Relaxed structures from a DFT study of one Pd atom on free-standing graphene with a divacancy whose 4 rim atoms are replaced by O

They can include metastable forms and reference structures, such as a clean host or a free molecule. Learned potentials proposed many of the starting structures, and made any amorphous part.

A slab (C66O4Pd), relaxed in r2SCAN+rVV10:
71
Lattice="14.7285 0 0 -7.3642 12.7552 0 0 0 14" pbc="T T F"
O 1.872 0.4 5.849
C 11.681 0.3 5.924
C 9.219 0.35 5.94
C 11.738 1.724 5.933
O -0.593 1.823 5.851
C 9.235 1.761 5.944
C 7.993 2.474 5.95
C 10.479 2.451 5.944
C 12.937 2.492 5.943
C 6.748 6.017 5.95
C 5.522 6.724 5.948
C 7.973 6.731 5.944
C 3.06 8.146 5.947
C 5.514 8.142 5.939
C 7.957 8.14 5.936
C -4.309 8.16 5.941
C -1.856 8.16 5.95
C 4.292 8.848 5.939
C -3.095 8.88 5.944
C -0.626 8.864 5.949
C 1.835 8.854 5.947
C 6.735 8.855 5.934
C 9.181 8.872 5.932
C -5.584 10.267 5.924
C -3.119 10.302 5.943
C -0.63 10.281 5.949
C 1.84 10.271 5.942
C 4.299 10.261 5.933
C 6.738 10.272 5.927
O 7.942 10.945 5.921
C -4.379 11.028 5.932
C 0.603 10.983 5.947
C 3.068 10.963 5.934
C 5.524 10.972 5.927
C 0.617 12.4 5.949
C 3.09 12.388 5.931
O 5.505 12.352 5.922
C -4.313 12.451 5.941
C 4.276 0.363 5.982
C 6.748 0.353 5.962
C 4.297 1.791 5.994
C 6.761 1.772 5.956
C 5.527 2.483 5.966
C -1.826 3.886 5.985
C 3.07 3.903 6.024
C 5.528 3.9 5.969
C 7.987 3.891 5.951
C 10.454 3.876 5.956
C -0.6 4.619 5.995
C 1.843 4.612 6.024
C 4.299 4.606 5.979
C 6.756 4.602 5.956
C 9.216 4.596 5.952
C 11.666 4.598 5.974
C -3.071 6.022 5.965
C -0.615 6.03 5.967
C 1.837 6.027 5.979
C 4.294 6.022 5.961
C 9.207 6.015 5.95
C -1.849 6.743 5.958
C 0.611 6.738 5.968
C 3.066 6.731 5.96
C 10.428 6.736 5.952
C 0.605 8.153 5.954
C -1.873 10.993 5.954
C -1.854 12.403 5.972
C 3.078 2.491 6.07
C 0.616 3.913 6.071
C 1.848 1.748 6.191
C 0.587 2.475 6.192
Pd 1.222 2.115 8.151

A slab (C66O4Pd), relaxed in r2SCAN+rVV10:
71
Lattice="14.7285 0 0 -7.3642 12.7552 0 0 0 14" pbc="T T F"
O -0.562 1.812 5.856
C 9.213 0.347 6.017
O 1.858 0.409 5.95
C 4.271 0.367 5.983
C 6.743 0.353 5.998
C 1.844 1.786 5.97
C 4.296 1.792 5.984
C 6.758 1.771 5.999
C 9.23 1.758 6.03
C 0.632 2.486 5.959
C 3.067 2.496 5.982
C 5.523 2.483 5.991
C 7.989 2.473 6.009
C 0.63 3.902 5.985
C 3.071 3.908 5.986
C 5.528 3.901 5.992
C 7.988 3.89 6.002
C 10.454 3.875 6.024
C -0.595 4.619 6.006
C 1.848 4.613 5.989
C 4.303 4.608 5.989
C 6.757 4.601 5.995
C 9.218 4.594 6.002
C 11.672 4.598 6.041
C -3.068 6.022 6.011
C -0.613 6.03 5.994
C 1.839 6.031 5.989
C 4.296 6.022 5.99
C 6.749 6.016 5.993
C 9.209 6.014 5.997
C -1.848 6.743 6.003
C 0.613 6.739 5.985
C 3.066 6.731 5.989
C 5.524 6.723 5.992
C 7.975 6.729 5.994
C 10.429 6.736 5.998
C 3.058 8.145 5.99
C 5.514 8.141 5.994
C 7.957 8.138 5.994
C -4.309 8.16 5.992
C -1.858 8.162 5.994
C 0.603 8.153 5.985
C 4.291 8.844 5.995
C -3.097 8.882 5.992
C -0.629 8.865 5.987
C 1.832 8.851 5.988
C 6.734 8.852 5.995
C 9.18 8.872 5.992
C -5.587 10.268 5.991
C -3.124 10.306 5.987
C -0.634 10.281 5.988
C 1.835 10.268 5.992
C 4.295 10.256 6.004
C 6.735 10.267 6.003
O 7.937 10.944 6.005
C -4.386 11.034 5.983
C -1.877 10.994 5.988
C 0.598 10.981 5.993
C 3.063 10.955 6.001
C 5.522 10.964 6.013
O 5.503 12.342 6.034
C -1.858 12.405 5.99
C 0.613 12.399 6.002
C 3.084 12.38 6.016
C -4.321 12.458 5.974
C 11.674 0.279 6.053
C 11.735 1.708 6.129
C 10.47 2.452 6.061
C -1.813 3.899 6.082
C 12.974 2.476 6.156
Pd 12.435 2.194 8.145

A slab (C66O4Pd), relaxed in r2SCAN+rVV10:
71
Lattice="14.7285 0 0 -7.3642 12.7552 0 0 0 14" pbc="T T F"
C 9.218 0.35 6.128
C 11.677 0.301 6.125
O 1.854 0.407 6.139
C 4.273 0.368 6.133
C 6.746 0.355 6.13
C 11.743 1.723 6.124
O -0.577 1.811 6.138
C 1.841 1.792 6.127
C 4.296 1.793 6.13
C 6.761 1.772 6.128
C 9.236 1.761 6.126
C 0.629 2.491 6.126
C 3.066 2.496 6.125
C 5.524 2.483 6.127
C 7.994 2.474 6.126
C 10.482 2.451 6.124
C 12.941 2.491 6.126
C -1.82 3.886 6.13
C 0.626 3.905 6.124
C 3.07 3.909 6.12
C 5.528 3.901 6.122
C 7.989 3.89 6.123
C 10.457 3.875 6.125
C -0.597 4.618 6.129
C 1.848 4.614 6.12
C 4.302 4.609 6.119
C 6.757 4.601 6.121
C 9.218 4.595 6.124
C 11.669 4.597 6.128
C -3.068 6.021 6.128
C -0.614 6.027 6.127
C 1.838 6.032 6.12
C 4.295 6.023 6.116
C 6.749 6.016 6.119
C 9.209 6.013 6.125
C -1.848 6.742 6.128
C 0.612 6.739 6.123
C 3.066 6.732 6.117
C 5.523 6.724 6.116
C 7.975 6.729 6.123
C 10.43 6.735 6.127
C 3.059 8.147 6.117
C 5.513 8.141 6.114
C 7.959 8.138 6.125
C -4.308 8.159 6.128
C -1.857 8.161 6.127
C 0.604 8.154 6.123
C 4.292 8.847 6.115
C -3.095 8.881 6.127
C -0.628 8.865 6.126
C 1.833 8.854 6.121
C 6.735 8.851 6.119
C 9.181 8.87 6.129
C -5.58 10.265 6.126
C -3.12 10.304 6.127
C -0.632 10.282 6.127
C 1.837 10.272 6.125
C 4.295 10.26 6.119
C 6.732 10.264 6.122
O 7.938 10.945 6.138
C -4.382 11.033 6.126
C -1.875 10.995 6.128
C 0.601 10.984 6.127
C 3.066 10.963 6.126
C 5.521 10.964 6.122
O 5.507 12.349 6.137
C -1.856 12.406 6.131
C 0.615 12.401 6.129
C 3.089 12.388 6.129
C -4.316 12.454 6.128
Pd 0.001 0.001 7.886

A slab (C66O4Pd, net moment 1 μB), relaxed in r2SCAN+rVV10:
71
Lattice="14.7285 0 0 -7.3642 12.7552 0 0 0 14" pbc="T T F"
O 4.982 12.676 5.938
C 11.67 0.368 6.939
C 11.705 1.825 7.212
O -0.607 1.875 7.257
C 12.89 2.563 7.258
C 9.233 1.769 7.406
C 0.624 2.507 7.396
C 10.462 2.497 7.355
C -1.826 3.946 7.373
C 0.628 3.917 7.44
C 10.45 3.905 7.437
C -0.596 4.645 7.437
C 11.665 4.629 7.437
C 3.099 12.386 7.419
C 9.239 0.343 7.465
O 1.841 0.397 7.535
C 1.825 1.779 7.484
C 4.286 1.778 7.545
C 6.757 1.76 7.523
C 3.053 2.486 7.524
C 5.518 2.467 7.537
C 7.998 2.463 7.475
C 3.064 3.897 7.533
C 7.99 3.881 7.515
C 1.848 4.617 7.519
C 9.215 4.596 7.516
C -3.059 6.043 7.526
C -0.601 6.047 7.52
C 6.75 0.349 7.561
C 4.266 0.357 7.583
C 5.523 3.884 7.555
C 4.3 4.591 7.571
C 6.756 4.581 7.57
C 1.846 6.035 7.576
C 4.297 6.002 7.628
C 6.754 5.988 7.646
C 9.221 6.003 7.592
C 3.076 6.729 7.634
C 10.438 6.735 7.594
C -1.838 6.757 7.553
C 0.627 6.753 7.58
C -1.842 8.173 7.614
C 0.627 8.167 7.635
C -0.611 8.876 7.63
C -0.617 10.285 7.629
C -1.866 10.991 7.632
C 0.628 10.989 7.612
C 3.115 10.992 7.638
C -4.332 12.442 7.619
C -1.856 12.402 7.601
C 0.63 12.4 7.563
C 5.526 6.691 7.688
C 7.99 6.689 7.67
C -4.291 8.149 7.663
C 3.08 8.141 7.691
C -3.082 8.881 7.654
C 1.858 8.866 7.68
C -3.112 10.302 7.669
C 1.872 10.287 7.659
C -4.383 11.019 7.711
C 5.524 8.097 7.785
C 7.992 8.08 7.774
C 4.314 8.834 7.777
C 9.201 8.832 7.762
C -5.566 10.229 7.83
C 4.351 10.253 7.832
C 6.767 8.758 7.855
Pd 6.147 12.675 7.866
C 6.762 10.129 8
O 7.963 10.845 8.034
C 5.6 10.861 8.061

A slab (C66O4Pd), relaxed in r2SCAN+rVV10:
71
Lattice="14.7285 0 0 -7.3642 12.7552 0 0 0 14" pbc="T T F"
O 4.892 12.66 5.555
C 11.666 0.328 6.56
O -0.573 1.811 6.919
C 11.743 1.773 6.954
C 12.944 2.498 6.994
C 1.847 1.765 7.135
C 9.254 1.75 7.149
C 0.629 2.471 7.054
C 10.495 2.466 7.112
C -1.801 3.9 7.113
C 0.644 3.887 7.114
C -0.58 4.615 7.138
C 9.248 0.327 7.208
O 1.87 0.385 7.19
C 4.307 1.771 7.211
C 6.776 1.752 7.229
C 3.073 2.476 7.176
C 5.539 2.463 7.217
C 8.018 2.454 7.197
C 3.084 3.888 7.18
C 5.544 3.881 7.219
C 8.009 3.875 7.221
C 10.472 3.879 7.182
C 1.864 4.597 7.173
C 4.319 4.588 7.214
C 6.775 4.58 7.242
C 9.235 4.585 7.235
C 11.691 4.598 7.176
C -3.044 6.019 7.24
C -0.59 6.023 7.207
C 1.86 6.018 7.221
C 0.637 6.732 7.239
C 3.112 12.368 7.151
C 6.765 0.338 7.27
C 4.288 0.351 7.252
C 4.316 6.002 7.252
C 6.77 5.993 7.29
C 9.232 6.001 7.285
C -1.826 6.735 7.25
C 3.089 6.719 7.255
C 5.543 6.7 7.305
C 7.998 6.701 7.324
C 10.452 6.724 7.293
C -4.284 8.143 7.346
C 0.634 8.147 7.29
C 3.09 8.134 7.296
C -1.833 8.156 7.299
C 1.863 8.846 7.316
C -3.072 8.87 7.336
C -0.603 8.858 7.304
C -3.103 10.293 7.344
C -0.609 10.271 7.31
C 1.874 10.267 7.325
C -1.857 10.98 7.314
C 0.63 10.973 7.303
C 3.111 10.963 7.333
C -4.315 12.438 7.277
C -1.842 12.391 7.287
C 0.639 12.386 7.285
C 5.539 8.112 7.384
C 7.988 8.107 7.41
C 4.325 8.836 7.366
C 9.206 8.839 7.422
C -4.37 11.018 7.372
C 6.765 8.808 7.467
C -5.571 10.241 7.482
C 4.353 10.245 7.497
C 6.756 10.205 7.644
O 7.972 10.877 7.664
C 5.569 10.911 7.833
Pd 12.717 0.022 8.445
